Relaxed point defects in MgZn2Te3 (Cc)

Each is one defect in a periodic cell, named by the atoms that it adds and removes. Nearby atoms may have rearranged, and its site needn't be the most stable one. Unless it was free, the lattice is the bulk crystal's, which may come from another functional.

La in place of one Zn atom (LaMg8Te24Zn15, charge +1), loosely relaxed in r2SCAN+rVV10:
48
Lattice="-6.297 6.5934 7.1425 -6.297 -6.5934 7.1425 8.8901 6.5934 7.1543" pbc="T T T"
Mg -1.276 -0.865 3.611
Te -2.326 1.614 4.271
Te 1.63 3.124 4.692
Mg -2.539 1.112 6.999
Zn -2.557 -3.359 7.225
Zn 5.094 5.464 7.176
Zn 1.321 3.182 7.32
Zn -2.595 5.477 7.376
Te -3.893 -1.203 8.035
Te 0.046 1.002 8.037
Te -0.047 5.327 7.993
Te 7.576 5.332 8.032
Te -3.883 3.289 8.066
Te 3.822 3.36 8.127
La -6.933 -2.119 10.23
Zn 0.033 1.12 10.672
Zn -3.897 3.216 10.683
Mg 0.126 5.384 10.743
Zn 4.071 7.839 10.692
Zn 0.069 9.83 10.727
Mg -3.463 -1.158 10.806
Zn 3.904 3.368 10.762
Zn -3.627 7.515 10.815
Zn -7.704 1.252 10.867
Te 2.532 1.238 11.457
Te -1.385 3.164 11.506
Te 2.794 5.625 11.533
Te -5.126 0.993 11.557
Te -1.144 7.67 11.596
Te -0.936 -1.106 11.692
Te -8.836 3.411 11.724
Te -4.971 5.42 11.657
Te 2.522 9.724 11.707
Te -9.093 -0.78 11.885
Zn -1.407 3.185 14.109
Zn 2.547 5.45 14.091
Mg 2.62 0.94 14.191
Mg -5.057 1.042 14.341
Zn -5.047 5.422 14.294
Mg -1.258 7.652 14.344
Zn 2.529 9.761 14.361
Te 1.178 3.257 14.712
Te -2.546 5.328 15.095
Te -2.416 1.04 15.195
Te -6.353 3.323 15.232
Te -10.045 1.092 15.333
Te 1.349 7.541 15.33
Mg -2.669 5.441 17.832

La in place of one Zn atom (LaMg8Te24Zn15, charge -1), relaxed in r2SCAN+rVV10:
48
Lattice="-6.297 6.5934 7.1425 -6.297 -6.5934 7.1425 8.8901 6.5934 7.1543" pbc="T T T"
Zn 1.003 1.024 2.948
Mg -1.049 -0.926 3.503
Te -2.771 0.952 4.622
Te 1.718 3.108 4.74
Zn 5.1 5.435 7.142
Zn -2.413 5.495 7.213
Mg -6.173 -5.506 7.331
Zn 1.4 3.231 7.325
Mg -2.525 1.042 7.356
Te 0.08 5.377 8.018
Te -3.821 -1.296 8.066
Te 0.139 1.054 8.123
Te -3.798 3.392 8.051
Te 3.893 3.329 8.171
La -7.335 -3.407 10.549
Zn -7.536 1.206 10.731
Zn -3.804 3.302 10.692
Zn 3.737 7.664 10.665
Mg -3.67 -1.152 10.822
Zn 0.153 1.082 10.778
Zn 3.959 3.308 10.806
Mg 0.014 5.508 10.785
Zn 0.048 9.8 10.799
Te -5.035 1.141 11.545
Te -1.299 3.163 11.514
Te -1.305 7.738 11.494
Te 2.626 1.188 11.631
Te -8.725 3.358 11.616
Te 2.66 5.481 11.576
Te 2.565 9.801 11.624
Te -1.044 -1.099 11.653
Te -8.81 -0.878 11.726
Te -4.797 5.473 11.713
Zn -1.373 3.259 14.122
Zn -8.687 3.262 14.249
Zn 2.661 5.585 14.194
Mg -1.12 7.713 14.18
Mg -5.004 1.117 14.306
Zn -4.953 5.486 14.331
Zn 2.618 9.823 14.266
Te 1.205 3.428 14.673
Te -2.437 5.433 15.119
Te 1.308 11.947 15.059
Te -9.794 1.09 15.199
Te -2.362 1.061 15.179
Te 1.455 7.672 15.231
Te -6.242 3.394 15.261
Mg -2.471 5.498 17.865

La in place of one Zn atom (LaMg8Te24Zn15, charge -3), relaxed in r2SCAN+rVV10:
48
Lattice="-6.297 6.5934 7.1425 -6.297 -6.5934 7.1425 8.8901 6.5934 7.1543" pbc="T T T"
Zn 1 0.994 2.935
Mg -1.12 -0.894 3.468
Te -2.818 1.043 4.476
Te 1.832 2.993 4.744
Zn 5.103 5.401 7.075
Zn -2.464 5.545 7.134
Mg -2.409 1.155 7.175
Zn 1.454 3.228 7.294
Mg -6.22 -5.439 7.366
Te -3.576 -1.158 7.878
Te -3.791 3.414 8.009
Te 0.052 5.349 7.954
Te 0.192 1.064 8.108
Te 3.933 3.301 8.17
Zn -6.142 -1.097 8.928
La -7.227 -3.327 10.519
Mg -3.947 -1.231 10.608
Zn 3.62 7.54 10.633
Zn -7.563 1.288 10.655
Zn -3.775 3.305 10.664
Mg 0.151 5.458 10.737
Zn 0.094 1.024 10.778
Zn 3.861 3.39 10.825
Zn -0.002 9.826 10.795
Te -5.044 1.184 11.514
Te -1.293 3.165 11.496
Te -1.242 7.663 11.453
Te -1.207 -1.118 11.588
Te 2.581 1.172 11.618
Te -8.774 3.396 11.58
Te 2.538 9.793 11.565
Te -8.838 -0.833 11.668
Te -4.857 5.436 11.688
Te 2.648 5.475 11.753
Zn -1.301 3.175 14.138
Zn -8.63 3.302 14.205
Mg -1.099 7.673 14.152
Zn 2.614 9.822 14.208
Mg -4.999 1.076 14.253
Zn -4.943 5.468 14.315
Te 1.22 3.497 14.625
Te 1.314 11.957 15.007
Te -2.385 1.004 15.141
Te -2.426 5.389 15.085
Te -9.795 1.146 15.16
Te -6.194 3.353 15.248
Te 1.463 7.698 15.182
Mg -2.493 5.499 17.839

La in place of one Zn atom (LaMg8Te24Zn15, charge -2, atomic moments summing to 0.4 μB), loosely relaxed in r2SCAN+rVV10:
48
Lattice="-6.297 6.5934 7.1425 -6.297 -6.5934 7.1425 8.8901 6.5934 7.1543" pbc="T T T"
Mg -1.294 -1.146 3.574
Zn -1.244 3.279 3.747
Te -2.591 1.128 4.49
Te 1.236 3.184 4.605
Mg -2.505 1.077 7.243
Zn -2.533 5.444 7.194
Zn 4.972 5.51 7.244
Zn 1.348 3.258 7.254
Te 3.895 3.158 7.879
Te -0.045 5.374 8.006
Te 7.55 5.471 7.978
Te 0.128 1.051 8.059
Te -3.872 3.333 8.081
Te -3.62 -1.247 8.163
Zn 3.944 7.762 10.423
Zn 3.958 3.139 10.503
Zn 0.018 1.078 10.693
Zn -3.844 3.271 10.722
Zn -3.863 7.684 10.696
Te 2.753 5.455 10.836
Mg -3.712 -1.151 10.88
Mg -0.015 5.419 10.853
Zn -7.598 1.097 10.986
Te -1.351 7.799 11.391
Te 2.532 1.179 11.541
Te -1.379 3.112 11.533
Te -5.076 1.126 11.643
Te -4.989 5.477 11.642
Te -8.823 -1.125 11.706
Te -1.087 -1.111 11.699
Te 2.502 9.668 11.682
Te -8.906 3.232 11.776
Zn -0.296 4.691 13.533
La 2.465 5.715 13.85
Mg -1.081 7.352 14.118
Mg 2.491 1.211 14.317
Zn -5.003 5.456 14.303
Mg -4.849 1.005 14.417
Zn -8.756 3.173 14.431
Zn 2.531 9.906 14.354
Te -2.203 1.285 14.994
Te -2.561 5.232 15.143
Te -10.073 1.027 15.205
Te -6.248 3.29 15.208
Te 1.222 3.323 15.451
Te 1.198 7.992 15.543
Zn -6.265 3.329 17.849
Mg -2.54 5.403 17.872

La in place of one Zn atom (LaMg8Te24Zn15, atomic moments summing to 0.5 μB), loosely relaxed in r2SCAN+rVV10:
48
Lattice="-6.297 6.5934 7.1425 -6.297 -6.5934 7.1425 8.8901 6.5934 7.1543" pbc="T T T"
Mg -1.296 -0.887 3.645
Te -2.346 1.563 4.259
Te 1.566 3.172 4.68
Mg -2.522 1.118 6.964
Zn 5.129 5.465 7.227
Zn 1.311 3.188 7.296
Zn -2.606 5.488 7.296
Te -3.884 3.298 8.035
Te -0.077 5.316 8.013
Te -3.769 -1.167 8.062
Te 0.051 1.011 8.054
Te 3.805 3.368 8.139
Te 7.61 5.339 8.059
La -6.66 -1.787 9.898
Zn -3.894 3.248 10.648
Zn 0.069 1.111 10.689
Zn 4.073 7.762 10.73
Zn 0.103 9.834 10.743
Mg -3.412 -1.156 10.833
Zn 3.885 3.359 10.78
Mg 0.087 5.384 10.766
Zn -3.664 7.588 10.814
Zn -7.756 1.279 10.866
Te -5.118 1.038 11.534
Te 2.572 1.197 11.466
Te -1.396 3.142 11.499
Te 2.747 5.596 11.564
Te -1.164 7.692 11.591
Te -0.895 -1.108 11.736
Te -4.968 5.443 11.654
Te 2.555 9.72 11.684
Te -8.97 -0.879 11.813
Te -8.86 3.413 11.77
Zn -1.473 3.12 14.109
Zn 2.531 5.43 14.125
Mg 2.579 0.988 14.212
Mg -5.088 1.004 14.317
Zn -5.056 5.434 14.294
Mg -1.308 7.656 14.338
Zn 2.526 9.769 14.329
Zn -8.82 3.233 14.416
Te 1.06 3.208 14.685
Te -2.559 5.31 15.088
Te -2.476 0.993 15.218
Te -6.317 3.306 15.242
Te -10.055 1.092 15.313
Te 1.273 7.641 15.332
Mg -2.567 5.425 17.834

La in place of one Zn atom (LaMg8Te24Zn15, charge +1), relaxed in HSE06:
48
Lattice="-6.297 6.5934 7.1425 -6.297 -6.5934 7.1425 8.8901 6.5934 7.1543" pbc="T T T"
Mg -1.279 -0.861 3.611
Te -2.317 1.623 4.273
Te 1.624 3.137 4.679
Mg -2.543 1.104 6.992
Zn -2.552 -3.35 7.233
Zn 5.096 5.467 7.18
Zn 1.316 3.189 7.313
Zn -2.591 5.472 7.369
Te -3.901 -1.199 8.047
Te 0.031 1.013 8.038
Te -0.043 5.337 7.998
Te 7.584 5.34 8.036
Te -3.877 3.28 8.058
Te 3.825 3.353 8.122
La -6.931 -2.14 10.245
Zn 0.04 1.119 10.679
Zn -3.891 3.21 10.684
Mg 0.115 5.391 10.739
Zn 4.073 7.827 10.697
Zn 0.074 9.825 10.727
Mg -3.476 -1.15 10.806
Zn 3.902 3.362 10.76
Zn -3.636 7.515 10.812
Zn -7.708 1.259 10.865
Te 2.541 1.225 11.471
Te -1.372 3.174 11.508
Te 2.771 5.618 11.521
Te -5.132 0.984 11.556
Te -1.148 7.666 11.601
Te -0.949 -1.111 11.689
Te -8.834 3.422 11.725
Te -4.981 5.415 11.657
Te 2.535 9.73 11.697
Te -9.089 -0.793 11.872
Zn -1.403 3.187 14.117
Zn 2.544 5.452 14.083
Mg 2.621 0.941 14.194
Mg -5.057 1.042 14.334
Zn -5.044 5.432 14.301
Mg -1.25 7.651 14.342
Zn 2.526 9.759 14.354
Te 1.187 3.254 14.729
Te -2.537 5.337 15.103
Te -2.428 1.042 15.198
Te -6.34 3.322 15.229
Te -10.051 1.092 15.325
Te 1.346 7.532 15.333
Mg -2.662 5.441 17.831

La in place of one Zn atom (LaMg8Te24Zn15, atomic moments summing to 0.5 μB), relaxed in HSE06:
48
Lattice="-6.297 6.5934 7.1425 -6.297 -6.5934 7.1425 8.8901 6.5934 7.1543" pbc="T T T"
Mg -1.291 -0.872 3.647
Te -2.35 1.559 4.283
Te 1.542 3.2 4.657
Mg -2.529 1.106 6.973
Zn 5.124 5.459 7.223
Zn -2.536 -3.342 7.286
Zn 1.305 3.206 7.271
Zn -2.598 5.485 7.277
Te 0.042 1.025 8.046
Te -3.869 3.294 8.037
Te -0.072 5.33 8.014
Te -3.798 -1.158 8.09
Te 3.809 3.352 8.13
La -6.639 -1.771 9.909
Zn 0.072 1.117 10.684
Zn -3.891 3.243 10.658
Zn 4.073 7.753 10.737
Zn 0.095 9.828 10.74
Zn 3.885 3.345 10.771
Mg 0.069 5.384 10.759
Zn -3.675 7.608 10.809
Mg -3.421 -1.138 10.851
Zn -7.776 1.29 10.881
Te -5.132 1.031 11.541
Te 2.575 1.177 11.472
Te -1.388 3.149 11.512
Te 2.725 5.582 11.543
Te -1.171 7.684 11.602
Te -0.901 -1.106 11.729
Te -4.968 5.45 11.654
Te 2.556 9.723 11.683
Te -8.95 -0.904 11.788
Te -8.863 3.442 11.775
Zn -1.45 3.12 14.129
Zn 2.52 5.398 14.1
Mg 2.585 0.973 14.21
Mg -5.088 1.013 14.316
Zn -5.045 5.445 14.303
Mg -1.291 7.646 14.345
Zn 2.532 9.759 14.338
Te 1.084 3.19 14.746
Te -2.543 5.311 15.097
Te -2.485 0.991 15.221
Te -6.316 3.312 15.238
Te 1.314 11.929 15.208
Te -10.06 1.091 15.305
Te 1.282 7.615 15.349
Mg -2.553 5.415 17.835

La in place of one Zn atom (LaMg8Te24Zn15, charge -1), relaxed in HSE06:
48
Lattice="-6.297 6.5934 7.1425 -6.297 -6.5934 7.1425 8.8901 6.5934 7.1543" pbc="T T T"
Zn 1.028 1.021 2.961
Mg -1.052 -0.926 3.507
Te -2.758 0.957 4.621
Te 1.735 3.11 4.726
Zn 5.099 5.434 7.136
Zn -2.419 5.488 7.205
Mg -6.174 -5.509 7.334
Zn 1.397 3.239 7.317
Mg -2.521 1.04 7.35
Te 7.607 5.361 7.927
Te -3.793 3.379 8.046
Te 0.075 5.385 8.03
Te -3.811 -1.288 8.066
Te 0.13 1.061 8.123
Te 3.897 3.321 8.161
La -7.326 -3.412 10.553
Zn -7.532 1.208 10.744
Zn -3.798 3.3 10.69
Zn 3.739 7.669 10.668
Mg -3.664 -1.148 10.82
Zn 0.146 1.082 10.78
Zn 3.963 3.294 10.806
Mg 0.013 5.525 10.79
Zn 0.043 9.788 10.795
Te -1.291 3.181 11.513
Te -1.344 7.737 11.494
Te -1.049 -1.108 11.643
Te -5.024 1.133 11.554
Te 2.618 1.181 11.647
Te -8.72 3.374 11.609
Te 2.661 5.473 11.575
Te 2.573 9.816 11.617
Te -8.809 -0.894 11.713
Te -4.804 5.469 11.716
Zn -1.366 3.265 14.126
Zn -8.693 3.261 14.243
Zn 2.659 5.588 14.196
Mg -1.122 7.71 14.17
Mg -5.005 1.114 14.307
Zn -4.963 5.485 14.333
Zn 2.614 9.826 14.263
Te 1.219 3.419 14.689
Te -2.441 5.439 15.119
Te -9.802 1.087 15.194
Te -2.372 1.061 15.176
Te 1.441 7.676 15.241
Te -6.246 3.384 15.261
Mg -2.47 5.508 17.863

La in place of one Zn atom (LaMg8Te24Zn15, charge -2, atomic moments summing to 0.4 μB), relaxed in HSE06:
48
Lattice="-6.297 6.5934 7.1425 -6.297 -6.5934 7.1425 8.8901 6.5934 7.1543" pbc="T T T"
Zn 0.994 1.111 2.944
Mg -1.011 -0.839 3.49
Te -2.767 0.933 4.629
Te 1.645 3.114 4.727
Zn 5.103 5.433 7.141
Zn -2.381 5.47 7.184
Mg -2.511 1.032 7.339
Zn 1.438 3.191 7.306
Mg -6.149 -5.478 7.41
Te -3.794 3.371 8.041
Te 0.109 5.351 8.03
Te -3.799 -1.297 8.061
Te 0.133 1.039 8.14
Te 3.928 3.313 8.182
La -7.397 -3.432 10.429
Zn -3.819 3.3 10.691
Zn 3.754 7.656 10.687
Mg -3.696 -1.2 10.814
Zn 0.169 1.076 10.796
Zn -7.532 1.218 10.758
Zn 3.979 3.283 10.832
Mg 0.005 5.516 10.789
Zn 0.04 9.791 10.797
Te -5.021 1.117 11.547
Te -1.306 3.169 11.49
Te -1.345 7.739 11.506
Te -1.067 -1.109 11.643
Te -8.693 3.405 11.599
Te 2.649 5.465 11.572
Te 2.573 9.82 11.605
Te -8.768 -0.904 11.697
Te 2.645 1.158 11.675
Te -4.779 5.484 11.713
Zn -1.391 3.272 14.111
Zn -8.696 3.234 14.233
Zn 2.667 5.563 14.205
Mg -1.11 7.702 14.182
Mg -5.009 1.093 14.302
Zn -4.969 5.468 14.317
Zn 2.615 9.824 14.254
Te 1.191 3.405 14.562
Te -2.452 5.444 15.125
Te 1.314 11.954 15.058
Te -9.757 1.057 15.203
Te -2.382 1.062 15.177
Te 1.458 7.666 15.243
Te -6.243 3.367 15.262
Mg -2.43 5.502 17.873

La in place of one Zn atom (LaMg8Te24Zn15, charge -3), relaxed in HSE06:
48
Lattice="-6.297 6.5934 7.1425 -6.297 -6.5934 7.1425 8.8901 6.5934 7.1543" pbc="T T T"
Zn 1.032 0.992 2.94
Mg -1.12 -0.886 3.467
Te -2.814 1.04 4.481
Te 1.829 2.994 4.738
Zn 5.105 5.399 7.072
Zn -2.462 5.538 7.132
Mg -2.405 1.158 7.174
Zn 1.455 3.234 7.296
Mg -6.226 -5.434 7.364
Te -3.562 -1.149 7.883
Te 7.616 5.376 7.875
Te -3.782 3.407 8.005
Te 0.051 5.359 7.968
Te 0.185 1.068 8.113
Te 3.942 3.288 8.157
Zn -6.138 -1.086 8.891
La -7.222 -3.341 10.506
Mg -3.951 -1.241 10.608
Zn 3.615 7.532 10.638
Zn -7.569 1.288 10.659
Zn -3.774 3.292 10.663
Mg 0.145 5.478 10.745
Zn 0.095 1.024 10.788
Zn 3.858 3.39 10.818
Zn -0.003 9.817 10.802
Te -5.046 1.164 11.52
Te -1.284 3.182 11.497
Te -1.285 7.668 11.451
Te -1.218 -1.125 11.581
Te 2.583 1.173 11.633
Te -8.777 3.409 11.575
Te 2.555 9.8 11.562
Te -8.832 -0.855 11.653
Te -4.864 5.428 11.687
Te 2.633 5.463 11.777
Zn -1.291 3.18 14.146
Mg -1.101 7.664 14.14
Zn -8.627 3.304 14.201
Zn 2.617 9.83 14.211
Mg -4.997 1.074 14.256
Zn -4.947 5.467 14.315
Te 1.234 3.498 14.63
Te -2.393 1.006 15.14
Te -9.803 1.145 15.144
Te -2.424 5.392 15.088
Te 1.446 7.71 15.18
Te -6.19 3.343 15.255
Mg -2.494 5.511 17.839

Rh in place of one Mg atom (Mg7RhTe24Zn16, charge +1), loosely relaxed in r2SCAN+rVV10:
48
Lattice="-6.297 6.5934 7.1425 -6.297 -6.5934 7.1425 8.8901 6.5934 7.1543" pbc="T T T"
Mg -1.219 -1.121 3.503
Te -2.481 1.191 4.359
Te 1.251 3.224 4.524
Zn -2.6 -3.334 7.116
Zn -6.235 -0.946 7.1
Mg -2.35 1.127 7.145
Zn -6.234 3.102 7.093
Zn -2.602 5.497 7.102
Zn 1.285 3.308 7.198
Zn 5.172 5.477 7.163
Te -0.069 5.459 7.946
Te -3.752 -1.126 7.952
Te -3.771 3.334 8.049
Te 3.795 3.404 8.146
Te 0.253 1.068 8.171
Zn -7.489 -3.263 10.671
Mg -3.736 -1.113 10.713
Zn -7.547 1.09 10.708
Zn -3.744 3.325 10.709
Mg 0.035 5.492 10.703
Zn -3.861 7.684 10.689
Zn 3.904 7.691 10.685
Zn 0.051 1.086 10.833
Zn 3.817 3.35 10.834
Te -5.039 1.187 11.523
Te -1.339 7.775 11.477
Te -8.735 -1.101 11.588
Te -8.846 3.211 11.603
Te -1.247 3.222 11.642
Te 2.655 5.567 11.625
Te 2.522 9.739 11.604
Te -1.12 -1.119 11.663
Te -4.938 5.483 11.651
Te 2.545 1.214 11.869
Mg -4.959 1.123 14.281
Zn -1.123 3.242 14.285
Zn -4.991 5.43 14.31
Mg -1.292 7.708 14.26
Rh 2.393 1.123 14.46
Te 1.5 11.93 14.974
Te -10.273 1.092 15.101
Te 1.483 3.458 15.097
Te -2.305 1.07 15.192
Te -6.372 3.338 15.189
Te -2.472 5.359 15.169
Te 1.335 7.678 15.213
Zn -6.271 3.3 17.838
Mg -2.502 5.472 17.956

Rh in place of one Mg atom (Mg7RhTe24Zn16, charge +3), loosely relaxed in r2SCAN+rVV10:
48
Lattice="-6.297 6.5934 7.1425 -6.297 -6.5934 7.1425 8.8901 6.5934 7.1543" pbc="T T T"
Mg -1.228 -1.077 3.597
Zn -1.218 3.245 3.633
Te -2.561 1.17 4.435
Te 1.245 3.209 4.514
Zn -2.519 5.425 7.047
Rh -6.214 -5.46 7.096
Zn -2.51 -3.286 7.078
Zn -6.244 -1.055 7.108
Zn -6.246 3.214 7.104
Mg -2.427 1.125 7.213
Zn 1.28 3.294 7.186
Zn 5.059 5.546 7.165
Te -0.04 5.443 7.945
Te 7.718 5.626 7.878
Te -3.778 -1.19 7.954
Te 0.221 1.07 8.126
Te -3.803 3.39 8.062
Te 3.805 3.398 8.114
Mg -3.753 -1.121 10.72
Zn -7.51 1.087 10.677
Zn -3.756 3.332 10.72
Mg 0.004 5.475 10.703
Zn -0.043 1.087 10.759
Zn 3.87 3.414 10.772
Zn -3.809 7.685 10.784
Zn 3.833 7.705 10.781
Te -8.703 -1.103 11.541
Te -5.029 1.191 11.51
Te -1.297 7.782 11.489
Te -8.834 3.191 11.571
Te -4.928 5.49 11.649
Te 2.616 5.519 11.646
Te 2.479 9.796 11.638
Te -1.137 -1.101 11.678
Te 2.511 1.228 11.702
Te -1.266 3.205 11.656
Mg -5.009 1.129 14.254
Zn -1.229 3.181 14.285
Zn -4.99 5.447 14.302
Mg -1.248 7.701 14.266
Te 1.404 3.17 15.148
Te -2.462 5.361 15.138
Te -10.109 1.075 15.154
Te -6.343 3.361 15.203
Te 1.38 7.674 15.196
Te -2.398 1.075 15.277
Zn -6.298 3.325 17.851
Mg -2.461 5.425 17.905

Rh in place of one Mg atom (Mg7RhTe24Zn16, charge -1, atomic moments summing to 1.6 μB), loosely relaxed in r2SCAN+rVV10:
48
Lattice="-6.297 6.5934 7.1425 -6.297 -6.5934 7.1425 8.8901 6.5934 7.1543" pbc="T T T"
Mg -1.234 -1.134 3.506
Te -2.499 1.193 4.361
Te 1.241 3.207 4.495
Zn -6.285 -1.052 7.142
Mg -2.443 1.129 7.13
Zn -6.288 3.198 7.142
Zn 1.297 3.266 7.156
Zn 5.171 5.458 7.16
Zn -2.562 5.561 7.153
Te -3.765 -1.163 7.947
Te -0.018 5.43 7.956
Te 0.159 1.074 8.107
Te -3.785 3.372 8.052
Te 3.783 3.384 8.097
Zn -7.532 -3.23 10.642
Zn -3.789 7.688 10.631
Mg -3.738 -1.126 10.704
Zn -7.57 1.104 10.724
Zn -3.74 3.335 10.712
Mg 0.056 5.472 10.717
Zn 3.878 7.687 10.695
Zn 0.14 1.097 10.78
Zn 3.802 3.286 10.778
Te -5.042 1.183 11.528
Te -1.279 7.775 11.509
Te -8.74 -1.085 11.631
Te -1.125 -1.087 11.639
Te -8.858 3.219 11.629
Te -1.246 3.202 11.639
Te -4.932 5.505 11.645
Te 2.671 5.528 11.639
Te 2.547 9.775 11.628
Te 2.569 1.193 11.759
Mg -4.958 1.119 14.291
Zn -8.861 3.199 14.297
Zn -1.115 3.267 14.307
Zn -4.993 5.467 14.298
Mg -1.24 7.71 14.28
Rh 2.427 1.11 14.438
Te -10.178 1.087 15.136
Te -2.487 5.389 15.142
Te 1.385 11.949 15.054
Te -2.329 1.072 15.192
Te -6.33 3.356 15.198
Te 1.38 3.417 15.158
Te 1.374 7.67 15.223
Zn -6.243 3.327 17.858
Mg -2.491 5.516 17.918

Rh in place of one Mg atom (Mg7RhTe24Zn16, charge -3), loosely relaxed in r2SCAN+rVV10:
48
Lattice="-6.297 6.5934 7.1425 -6.297 -6.5934 7.1425 8.8901 6.5934 7.1543" pbc="T T T"
Mg -1.255 -1.146 3.488
Te -2.516 1.185 4.373
Te 1.234 3.193 4.438
Mg -2.534 1.125 7.128
Zn 1.306 3.247 7.078
Rh -6.28 -5.491 7.196
Zn 5.225 5.455 7.187
Zn -2.519 5.611 7.222
Te 7.696 5.543 7.929
Te -3.782 -1.207 7.953
Te 0.097 1.09 8.029
Te 3.775 3.378 8.031
Te 0.051 5.41 7.965
Te -3.804 3.408 8.054
Zn -7.588 -3.199 10.595
Zn -3.683 7.69 10.625
Mg -3.714 -1.14 10.705
Zn 0.199 1.122 10.714
Zn 3.79 3.21 10.715
Zn -3.728 3.35 10.708
Mg 0.097 5.443 10.731
Zn 3.852 7.666 10.725
Zn -7.58 1.1 10.752
Te -5.027 1.18 11.542
Te -1.1 -1.057 11.635
Te -1.245 3.194 11.647
Te -4.932 5.523 11.627
Te -1.173 7.774 11.555
Te -8.756 -1.072 11.69
Te -8.869 3.211 11.665
Te 2.695 5.473 11.671
Te 2.588 9.81 11.668
Te 2.561 1.188 11.752
Mg -4.935 1.124 14.31
Zn -8.821 3.141 14.348
Zn -1.078 3.294 14.348
Zn -4.983 5.506 14.274
Mg -1.169 7.718 14.319
Zn 2.524 5.384 14.371
Zn 2.51 9.92 14.379
Te -2.492 5.423 15.122
Te -10.152 1.079 15.18
Te -2.327 1.077 15.207
Te 1.392 3.196 15.158
Te -6.266 3.381 15.218
Te 1.426 7.655 15.255
Zn -6.185 3.358 17.886
Mg -2.492 5.569 17.906

Rh in place of one Mg atom (Mg7RhTe24Zn16, charge -2, atomic moments summing to 0.8 μB), loosely relaxed in r2SCAN+rVV10:
48
Lattice="-6.297 6.5934 7.1425 -6.297 -6.5934 7.1425 8.8901 6.5934 7.1543" pbc="T T T"
Mg -1.251 -1.131 3.454
Te -2.513 1.186 4.367
Te 1.224 3.189 4.462
Mg -2.509 1.127 7.132
Zn 1.295 3.231 7.12
Zn 5.149 5.415 7.182
Zn -2.494 5.569 7.177
Rh -6.31 -5.487 7.319
Te -3.787 -1.194 7.939
Te 7.644 5.47 7.871
Te -3.805 3.404 8.044
Te 0.046 5.411 7.953
Te 0.104 1.081 8.094
Te 3.749 3.343 8.1
Zn -7.565 -3.236 10.58
Zn -3.735 7.693 10.61
Mg -3.747 -1.139 10.692
Zn -7.588 1.102 10.713
Zn -3.746 3.35 10.7
Mg 0.07 5.457 10.718
Zn 3.864 7.686 10.698
Zn 0.151 1.107 10.782
Zn 3.779 3.24 10.79
Te -5.047 1.183 11.519
Te -1.234 7.776 11.527
Te -8.736 -1.094 11.639
Te -1.141 -1.084 11.64
Te -8.859 3.223 11.629
Te -1.267 3.208 11.646
Te -4.944 5.527 11.625
Te 2.556 9.791 11.642
Te 2.676 5.512 11.654
Te 2.537 1.191 11.822
Mg -4.942 1.123 14.286
Zn -8.799 3.194 14.312
Zn -1.145 3.303 14.334
Zn 2.546 5.449 14.334
Zn -4.995 5.513 14.282
Mg -1.208 7.712 14.296
Zn 2.543 9.878 14.333
Te -10.075 1.084 15.134
Te 1.338 3.292 15.113
Te -2.334 1.068 15.192
Te -6.273 3.379 15.198
Te -2.518 5.433 15.161
Te 1.4 7.668 15.218
Zn -6.225 3.346 17.859
Mg -2.503 5.554 17.945

Rh in place of one Mg atom (Mg7RhTe24Zn16, atomic moments summing to 2.3 μB), loosely relaxed in r2SCAN+rVV10:
48
Lattice="-6.297 6.5934 7.1425 -6.297 -6.5934 7.1425 8.8901 6.5934 7.1543" pbc="T T T"
Mg -1.239 -1.105 3.553
Te -2.539 1.183 4.406
Te 1.242 3.203 4.497
Rh -6.265 -5.464 7.118
Zn -2.523 5.501 7.117
Zn -6.296 -1.115 7.151
Mg -2.473 1.128 7.167
Zn -6.303 3.269 7.153
Zn 1.298 3.262 7.156
Zn 5.131 5.513 7.173
Te 7.666 5.501 7.934
Te -3.782 -1.182 7.957
Te -0.014 5.415 7.959
Te 0.152 1.076 8.103
Te -3.805 3.388 8.064
Te 3.799 3.395 8.08
Zn -7.536 -3.282 10.697
Mg -3.745 -1.128 10.715
Zn -7.544 1.094 10.696
Zn -3.748 3.338 10.72
Zn 3.842 3.343 10.738
Mg 0.037 5.468 10.719
Zn -3.78 7.686 10.691
Zn 3.845 7.686 10.744
Zn 0.064 1.095 10.761
Te -5.039 1.184 11.526
Te -1.272 7.778 11.517
Te -8.723 -1.093 11.602
Te 2.565 1.198 11.616
Te -8.843 3.209 11.603
Te -4.933 5.505 11.65
Te 2.523 9.79 11.649
Te -1.136 -1.085 11.661
Te -1.26 3.201 11.652
Te 2.646 5.511 11.654
Mg -4.999 1.122 14.283
Zn -8.82 3.249 14.263
Zn -1.168 3.217 14.31
Zn -4.989 5.476 14.302
Mg -1.224 7.708 14.286
Te -2.472 5.379 15.127
Te -10.054 1.082 15.166
Te -2.392 1.074 15.236
Te 1.35 3.294 15.184
Te -6.326 3.374 15.209
Te 1.395 7.672 15.207
Zn -6.258 3.336 17.869
Mg -2.463 5.466 17.89

Rh in place of one Mg atom (Mg7RhTe24Zn16, charge +2, atomic moments summing to 0.8 μB), loosely relaxed in r2SCAN+rVV10:
48
Lattice="-6.297 6.5934 7.1425 -6.297 -6.5934 7.1425 8.8901 6.5934 7.1543" pbc="T T T"
Mg -1.229 -1.102 3.548
Zn -1.219 3.301 3.578
Te -2.515 1.182 4.393
Te 1.239 3.22 4.518
Zn -2.539 -3.299 7.095
Zn -6.246 -1.017 7.115
Zn -6.244 3.17 7.105
Zn -2.554 5.463 7.083
Rh -6.299 -5.463 7.158
Mg -2.397 1.127 7.171
Zn 1.279 3.3 7.193
Zn 5.119 5.507 7.169
Te -0.049 5.451 7.949
Te -3.765 -1.157 7.956
Te 0.23 1.067 8.142
Te -3.787 3.365 8.057
Te 3.798 3.402 8.128
Mg -3.742 -1.117 10.718
Zn -7.524 1.093 10.69
Zn -3.748 3.327 10.713
Mg 0.024 5.482 10.707
Zn 3.874 7.7 10.736
Zn -0.012 1.079 10.786
Zn 3.847 3.4 10.796
Zn -3.84 7.679 10.761
Te -5.031 1.189 11.518
Te -1.318 7.773 11.492
Te -8.724 -1.09 11.574
Te -8.84 3.2 11.588
Te -1.254 3.212 11.647
Te 2.635 5.549 11.645
Te 2.498 9.764 11.626
Te -1.127 -1.115 11.675
Te 2.53 1.227 11.74
Te -4.94 5.479 11.651
Mg -4.979 1.125 14.268
Zn -1.181 3.214 14.281
Zn -4.992 5.438 14.306
Mg -1.269 7.704 14.273
Te 1.463 12.078 14.998
Te 1.439 3.308 15.12
Te -10.15 1.095 15.151
Te -2.347 1.07 15.236
Te -6.349 3.349 15.201
Te -2.469 5.358 15.154
Te 1.361 7.674 15.203
Zn -6.286 3.305 17.847
Mg -2.482 5.44 17.928
